Relaxed structures from a DFT study of the asymmetric 46.4° grain boundary (12 -11 5)/(16 -3 -5) (Σ29) in L12 Al3Sc

They can include metastable forms and reference structures, such as a clean host or a free molecule. Learned potentials proposed many of the starting structures, and made any amorphous part.

A form of the boundary (402 Al and 134 Sc atoms), relaxed in r2SCAN:
536
Lattice="12.2598 0 0.0045 -5.4488 23.1975 0.0147 3.986 -11.0609 32.9902" pbc="T T T"
Sc 6.13 0 0
Al 4.072 2.034 0.065
Sc 2.035 4.075 0.211
Al 1.368 13.634 0.152
Al 0.005 6.117 0.334
Al -0.686 15.692 0.302
Al -2.726 17.724 0.41
Sc 10.232 8.154 0.451
Al 7.501 19.766 0.49
Al 8.177 10.195 0.574
Al 5.453 21.81 0.626
Al 8.86 0.642 0.732
Sc 6.119 12.229 0.737
Al 6.81 2.68 0.792
Al 4.757 4.713 0.886
Al 4.085 14.268 0.85
Sc 2.046 16.307 1.021
Al 2.737 6.751 1.072
Al 0.703 8.808 1.176
Al 0.004 18.361 1.153
Sc -2.042 20.399 1.248
Al -1.354 10.85 1.284
Al -4.094 22.449 1.329
Al 8.853 12.892 1.446
Sc 11.574 1.293 1.486
Al 9.533 3.323 1.537
Sc 7.496 5.364 1.609
Al 6.814 14.913 1.583
Al 5.44 7.387 1.725
Al 4.764 16.949 1.697
Sc 3.42 9.421 1.926
Al 2.736 18.987 1.869
Al 4.079 -0.129 2.047
Al 0.702 21.033 1.982
Al 1.382 11.479 2.054
Al 2.01 1.948 2.182
Sc -0.677 13.541 2.155
Al 0.003 3.965 2.304
Al -2.73 15.57 2.327
Al 10.234 6.017 2.363
Al 8.191 8.051 2.427
Sc 7.499 17.618 2.43
Al 6.149 10.074 2.615
Al 5.446 19.645 2.557
Al 6.81 0.507 2.742
Sc 4.741 2.543 2.804
Al 4.08 12.061 2.821
Sc 3.429 21.687 2.752
Al 2.032 14.116 2.947
Al 2.698 4.611 3.017
Sc 0.683 6.657 3.105
Al -0.003 16.194 3.079
Al -1.31 8.741 3.197
Al -2.035 18.24 3.205
Sc 8.872 10.757 3.323
Al -4.068 20.303 3.282
Al 11.568 -0.827 3.462
Al 9.522 1.19 3.528
Al 6.827 12.73 3.491
Al 7.475 3.212 3.554
Al 5.366 5.259 3.595
Sc 4.755 14.732 3.574
Al 2.702 16.77 3.822
Al 3.384 7.273 3.91
Sc 0.687 18.831 3.948
Al 1.403 9.31 3.951
Al -0.657 11.381 3.974
Al -1.32 20.928 4.03
Sc 1.998 -0.186 4.102
Al -2.7 13.405 4.186
Sc 10.193 3.89 4.301
Al 7.494 15.41 4.34
Al -0.074 1.828 4.355
Al 8.264 5.954 4.363
Sc 6.132 7.897 4.403
Al 5.405 17.427 4.396
Al 3.406 19.42 4.612
Al 4.733 0.383 4.8
Al 4.116 9.894 4.772
Al 1.419 21.48 4.772
Sc 1.958 11.922 4.94
Al 0.037 14.094 4.931
Al 2.645 2.504 4.956
Al 8.996 8.57 5.048
Al 0.63 4.542 5.135
Al 10.915 6.627 5.163
Sc -2.073 16.047 5.152
Al -4.025 18.166 5.255
Sc 6.161 20.199 5.264
Al 5.387 3.069 5.419
Al 6.839 10.494 5.357
Sc 7.43 0.996 5.454
Al 4.802 12.456 5.567
Al 2.69 14.551 5.722
Al 9.544 -0.978 5.811
Sc 3.385 5.119 5.929
Al 1.319 7.168 5.897
Sc -0.545 9.424 6.007
Al 0.621 16.622 6.001
Al -1.343 18.751 6.008
Al -3.241 20.902 5.995
Al 6.339 5.667 6.094
Al 5.442 15.129 6.184
Al 8.072 3.657 6.337
Sc 7.575 13.161 6.25
Al 10.11 1.791 6.448
Al 12.222 -0.366 6.514
Al -1.058 12.226 6.54
Sc 3.376 17.067 6.704
Al 2.63 0.462 6.811
Al 1.418 19.202 6.759
Sc 4.988 -1.718 6.896
Al 7.294 8.129 6.922
Al 2.382 9.593 6.895
Al 6.178 17.757 6.944
Al 9.103 10.638 6.992
Al 10.473 4.787 7.055
Al 8.05 15.936 7.099
Sc 0.546 2.49 7.191
Al 4.064 19.704 7.191
Al 5.299 1.098 7.498
Al 9.962 7.857 7.491
Al 2.885 12.434 7.615
Sc 5.232 9.942 7.768
Al -2.309 14.169 7.818
Al 7.421 19.941 7.75
Sc 0.601 14.301 7.905
Al 7.821 -1.685 7.961
Sc 5.569 3.882 7.977
Al 0.792 5.32 8.019
Al 5.178 6.828 8.006
Al -1.736 16.834 8.01
Al 5.461 12.796 8.309
Sc 8.063 1.066 8.422
Al 0.578 8.106 8.357
Al 0.603 11.107 8.37
Al -2.205 19.728 8.438
Al 3.267 2.388 8.782
Sc 5.593 15.614 8.79
Al 3.369 -0.644 8.936
Al 0.859 17.066 8.925
Sc 10.805 -1.85 9.026
Al 8.135 3.76 8.989
Sc 8.076 6.482 8.973
Al 10.844 0.968 9.15
Al 3.292 5.22 9.112
Al 7.976 9.471 9.153
Al 5.229 18.386 9.185
Al 3.253 8.164 9.254
Sc 8.126 12.391 9.294
Al 0.569 19.764 9.316
Sc 10.877 3.746 9.614
Al 6.012 -0.601 9.671
Al 3.355 10.924 9.675
Al 8.188 15.255 9.71
Al 10.844 6.59 9.777
Sc -1.479 9.518 9.833
Al 3.38 13.989 9.755
Sc 8.097 18.095 9.751
Al -1.339 12.443 9.995
Al 1.285 -2.114 10.08
Al 6.032 2.199 10.053
Al 3.303 16.792 10.053
Sc 1.27 0.795 10.152
Al 6.043 5.159 10.315
Al 3.235 19.736 10.27
Al 1.329 3.666 10.352
Al 6.011 8.028 10.363
Sc -1.349 15.289 10.445
Al 6.028 10.904 10.528
Al 8.788 -0.648 10.591
Al -1.375 18.14 10.635
Sc 1.293 6.566 10.708
Al 1.275 9.455 10.867
Al 6.1 13.785 10.869
Sc 4.029 -2.225 11.041
Al 8.858 2.137 10.961
Sc 1.324 12.361 11.033
Al 3.991 0.709 11.244
Al 8.854 5.073 11.236
Al 6.109 16.698 11.232
Al 8.799 7.938 11.341
Al 1.35 15.241 11.263
Al 11.556 -3.572 11.406
Sc 4.01 3.591 11.479
Al 8.829 10.822 11.537
Al 11.532 -0.73 11.559
Al 4.002 6.488 11.686
Sc 1.313 18.121 11.678
Al 11.558 2.108 11.822
Al 8.875 13.66 11.801
Al 6.747 -2.232 11.944
Sc 4.014 9.353 11.917
Al 11.562 4.992 12.07
Al 4.023 12.253 12.095
Al 8.854 16.593 12.069
Sc 6.761 0.605 12.231
Al -0.741 7.898 12.239
Al 1.986 -3.745 12.296
Al -0.718 10.774 12.418
Sc 4.041 15.136 12.388
Al 1.974 -0.841 12.548
Al 6.766 3.501 12.497
Al 4.036 18.034 12.623
Sc 6.754 6.405 12.709
Al -0.692 13.622 12.678
Al 1.984 2.027 12.754
Sc 9.478 -2.283 12.894
Al 6.76 9.281 12.863
Al 1.997 4.923 13.006
Al -0.693 16.517 12.962
Sc 6.768 12.148 13.095
Al 9.497 0.559 13.192
Al 1.976 7.817 13.217
Al 4.722 -3.816 13.262
Sc 9.516 3.432 13.442
Al 1.977 10.701 13.416
Al 6.787 15.031 13.388
Al 4.712 -0.929 13.531
Al 1.996 13.562 13.648
Al 9.498 6.325 13.655
Sc 6.771 17.934 13.654
Al 4.714 1.95 13.77
Sc 9.492 9.203 13.826
Al 12.211 -2.385 13.876
Al 2.012 16.451 13.94
Al 4.713 4.84 14
Sc 12.215 0.482 14.125
Al 9.508 12.072 14.058
Al 7.456 -3.869 14.221
Al 4.71 7.724 14.208
Sc -2.734 14.948 14.313
Al -0.037 3.355 14.358
Al 4.716 10.607 14.415
Al 7.447 -1.006 14.497
Sc -0.04 6.244 14.571
Al -2.759 17.833 14.576
Al 7.449 1.874 14.747
Al 4.723 13.48 14.659
Sc 2.674 -2.488 14.832
Al -0.046 9.134 14.757
Al 4.72 16.371 14.935
Al 7.445 4.747 14.977
Sc -0.041 12.005 15.007
Al 2.675 0.394 15.075
Al 10.158 -3.953 15.191
Al 7.448 7.65 15.182
Sc 2.675 3.271 15.303
Al -0.027 14.875 15.253
Al 7.45 10.519 15.39
Al 10.167 -1.077 15.453
Al 2.677 6.162 15.522
Sc -0.039 17.753 15.519
Al 7.455 13.401 15.634
Al 10.178 1.79 15.708
Sc 2.669 9.05 15.736
Al 5.403 -2.565 15.802
Al 10.178 4.68 15.929
Al 7.45 16.274 15.896
Al 2.679 11.927 15.962
Sc 5.402 0.317 16.054
Al 10.172 7.565 16.129
Al 12.887 -4.03 16.159
Sc 2.681 14.798 16.22
Al 5.406 3.195 16.282
Al 10.173 10.444 16.343
Al 12.889 -1.155 16.408
Al 8.129 -5.519 16.498
Sc 5.405 6.08 16.498
Al -2.08 13.315 16.588
Al 0.636 1.716 16.654
Al 5.403 8.965 16.715
Sc 8.128 -2.638 16.777
Al -2.078 16.19 16.838
Al 0.637 4.595 16.867
Sc 5.407 11.844 16.942
Al 8.13 0.234 17.035
Al 3.359 -4.113 17.101
Al 0.631 7.481 17.068
Al 5.406 14.725 17.194
Sc 8.14 3.111 17.261
Al 0.631 10.37 17.289
Al 3.354 -1.241 17.363
Sc 10.848 -5.593 17.478
Al 8.132 5.999 17.475
Al 0.642 13.237 17.544
Al 3.359 1.642 17.607
Al 10.836 -2.715 17.744
Sc 8.134 8.889 17.694
Al 3.361 4.51 17.815
Al 0.651 16.113 17.806
Al 8.134 11.767 17.921
Sc 10.85 0.155 17.99
Al 3.364 7.414 18.02
Al 6.089 -4.21 18.062
Al 10.855 3.027 18.24
Al 3.36 10.287 18.25
Sc 8.135 14.649 18.165
Al 6.086 -1.32 18.337
Al 13.568 -5.673 18.421
Sc 10.849 5.916 18.426
Al 3.362 13.167 18.5
Al 6.093 1.553 18.582
Al 10.846 8.805 18.638
Sc 13.543 -2.787 18.684
Al 6.099 4.436 18.789
Al 3.353 16.029 18.776
Al 1.301 0.088 18.939
Sc -1.406 11.678 18.872
Al 6.096 7.321 18.997
Al 8.797 -4.29 19.057
Al -1.402 14.546 19.12
Sc 1.317 2.957 19.171
Al 6.095 10.21 19.226
Sc 4.038 -5.774 19.342
Al 8.813 -1.401 19.349
Al 1.311 5.835 19.342
Al 6.097 13.09 19.466
Al 4.022 -2.87 19.608
Al 8.832 1.459 19.581
Sc 1.293 8.728 19.554
Al 6.087 15.976 19.734
Al 8.833 4.344 19.779
Al 1.312 11.601 19.804
Sc 4.041 0.013 19.901
Al 11.502 -4.356 20.035
Al 8.812 7.238 19.99
Al 4.049 2.879 20.134
Sc 1.331 14.444 20.103
Al 8.825 10.133 20.242
Al 11.501 -1.462 20.319
Sc 4.055 5.756 20.288
Al 6.773 -5.874 20.374
Al 8.835 13.002 20.449
Al 4.043 8.659 20.5
Sc 6.768 -2.976 20.609
Al 11.527 1.386 20.579
Al 8.823 15.906 20.701
Al 11.55 4.262 20.757
Sc 4.048 11.555 20.766
Al 1.955 -4.433 20.928
Al 6.786 -0.093 20.901
Al -0.753 7.168 20.927
Sc 6.795 2.807 21.08
Al 4.062 14.392 21.053
Al 1.934 -1.5 21.196
Al -0.749 10.052 21.175
Sc 9.496 -5.961 21.319
Al 6.807 5.672 21.311
Al -0.723 12.891 21.438
Al 1.98 1.338 21.46
Sc 6.799 8.569 21.518
Al -0.747 15.733 21.591
Al 9.459 -3.08 21.734
Al 2.01 4.223 21.656
Al 4.7 -4.537 21.765
Al 1.955 7.087 21.761
Al 6.818 11.452 21.753
Sc 9.485 -0.201 21.964
Al 1.951 10.023 22.036
Sc 6.78 14.386 21.956
Al 4.709 -1.625 22.128
Al 9.534 2.705 22.13
Sc 9.516 5.595 22.289
Al 12.184 -5.979 22.362
Al 2.021 12.808 22.406
Al 4.781 1.256 22.469
Sc 12.158 -3.128 22.552
Al 4.798 4.133 22.633
Al 9.48 8.494 22.644
Al 7.574 -7.575 22.727
Al 4.766 7.001 22.682
Sc 9.539 11.365 22.845
Al 7.506 -4.631 22.944
Al 4.777 9.961 22.944
Al 9.524 14.274 22.916
Al 12.148 -0.283 23.002
Sc 2.712 -5.935 23.245
Al 7.429 -1.829 23.242
Sc 12.288 2.642 23.164
Al -0.035 5.571 23.22
Al 2.621 -3.095 23.286
Al 7.454 1.236 23.322
Al 4.797 12.761 23.325
Sc -0.068 8.415 23.382
Al 10.24 -7.603 23.681
Sc 2.683 -0.23 23.703
Al 7.556 3.997 23.743
Al 5.58 -6.226 23.812
Al 2.833 2.69 23.844
Al -0.035 11.193 23.847
Al 7.517 6.941 23.885
Sc 2.734 5.678 24.023
Al 2.674 8.4 24.008
Sc 0.004 14.011 23.971
Al 9.95 -4.906 24.072
Al 7.44 12.804 24.061
Sc 5.216 -3.454 24.207
Al 7.542 9.772 24.215
Al 13.014 -7.567 24.559
Al 10.206 1.053 24.627
Al 10.231 4.054 24.64
Sc 2.746 11.094 24.574
Al 5.348 -0.636 24.688
Al 12.545 -4.674 24.987
Al 5.631 5.332 24.991
Al 10.017 6.84 24.978
Sc 5.24 8.279 25.019
Al 2.988 13.845 25.035
Sc 10.208 -2.141 25.092
Al 3.388 -7.78 25.247
Al 13.118 -2.009 25.179
Sc 5.577 2.218 25.229
Al 7.924 -0.274 25.382
Al 0.847 4.304 25.505
Al 5.51 11.063 25.499
Al 6.745 -7.543 25.806
Sc 10.263 9.67 25.806
Al 2.759 -3.775 25.898
Al 0.336 7.373 25.941
Al 1.706 1.522 26.005
Al 4.631 -5.597 26.052
Al 8.427 2.567 26.102
Al 3.515 4.031 26.075
Sc 5.821 13.878 26.101
Al 9.391 -7.042 26.238
Al 8.179 11.699 26.186
Sc 7.433 -4.907 26.293
Al 11.867 -0.065 26.457
Al 0.699 10.369 26.549
Al -1.413 12.527 26.482
Sc 3.234 -1.001 26.747
Al 2.737 8.503 26.659
Al 5.367 -2.969 26.813
Al 4.47 6.493 26.902
Al 14.05 -8.742 27.002
Al 12.152 -6.59 26.988
Al 10.188 -4.461 26.996
Sc 11.354 2.737 26.99
Al 9.49 4.993 27.1
Sc 7.424 7.041 27.067
Al 1.265 13.138 27.185
Al 8.119 -2.39 27.274
Al 6.007 -0.296 27.43
Sc 3.379 11.164 27.543
Al 3.97 1.667 27.64
Al 5.422 9.092 27.578
Sc 4.649 -8.039 27.732
Al 14.834 -6.006 27.742
Sc 12.882 -3.887 27.845
Al -0.106 5.534 27.834
Al 1.813 3.59 27.949
Al 10.179 7.618 27.862
Al 8.164 9.657 28.04
Al 10.772 -1.934 28.066
Sc 8.851 0.238 28.056
Al 9.39 -9.32 28.225
Al 6.693 2.267 28.225
Al 6.076 11.777 28.197
Al 7.403 -7.259 28.385
Al 5.404 -5.267 28.601
Sc 4.677 4.263 28.594
Al 2.545 6.207 28.634
Al 10.883 10.332 28.642
Al 3.315 -3.249 28.657
Sc 0.616 8.271 28.696
Al 13.509 -1.245 28.81
Sc 8.811 12.346 28.895
Al 12.129 -8.768 28.967
Sc 10.122 -6.67 29.048
Al 11.466 0.779 29.022
Al 9.406 2.851 29.045
Al 7.425 4.887 29.087
Al 8.107 -4.61 29.174
Sc 6.054 -2.571 29.423
Al 5.443 6.902 29.402
Al 3.334 8.949 29.443
Al 3.982 -0.57 29.506
Al 1.287 10.971 29.469
Al -0.759 12.987 29.535
Al 14.877 -8.143 29.715
Sc 1.937 1.403 29.674
Al 12.844 -6.08 29.792
Al 12.119 3.419 29.8
Al 10.812 -4.033 29.918
Sc 10.126 5.503 29.892
Al 8.111 7.549 29.979
Al 8.777 -1.956 30.05
Sc 7.38 -9.527 30.244
Al 6.729 0.099 30.176
Sc 6.068 9.617 30.192
Al 3.999 11.654 30.255
Al 5.363 -7.485 30.44
Al 4.66 2.086 30.382
Sc 3.31 -5.458 30.567
Al 2.618 4.109 30.57
Al 0.575 6.143 30.634
Al 13.539 -3.41 30.67
Al 10.806 8.196 30.693
Sc 11.486 -1.381 30.841
Al 8.799 10.212 30.815
Al 9.427 0.681 30.942
Al 6.73 12.29 30.95
Al 10.107 -8.873 31.015
Al 8.073 -6.827 31.128
Sc 7.389 2.74 31.071
Al 6.045 -4.789 31.3
Al 5.369 4.774 31.272
Al 3.995 -2.753 31.414
Sc 3.313 6.796 31.388
Al 1.276 8.837 31.46
Sc -0.765 10.868 31.511
Al 1.956 -0.732 31.551
Al 14.903 -10.289 31.668
Sc 12.851 -8.238 31.749
Al 12.163 1.311 31.713
Al 10.805 -6.2 31.844
Al 10.106 3.353 31.82
Al 8.072 5.41 31.925
Sc 8.763 -4.146 31.976
Al 6.724 -2.108 32.146
Al 6.052 7.447 32.111
Al 3.999 9.481 32.205
Sc 4.69 -0.068 32.26
Al 1.949 11.518 32.264
Al 5.356 -9.649 32.37
Al 2.632 1.965 32.423
Al 3.308 -7.605 32.507
Sc 0.577 4.007 32.546
Al 13.535 -5.564 32.586
Al 11.495 -3.531 32.695
Al 10.804 6.044 32.663
Al 9.441 -1.474 32.844
Sc 8.774 8.085 32.786
Al 6.737 10.126 32.932
Al 7.391 0.538 32.99
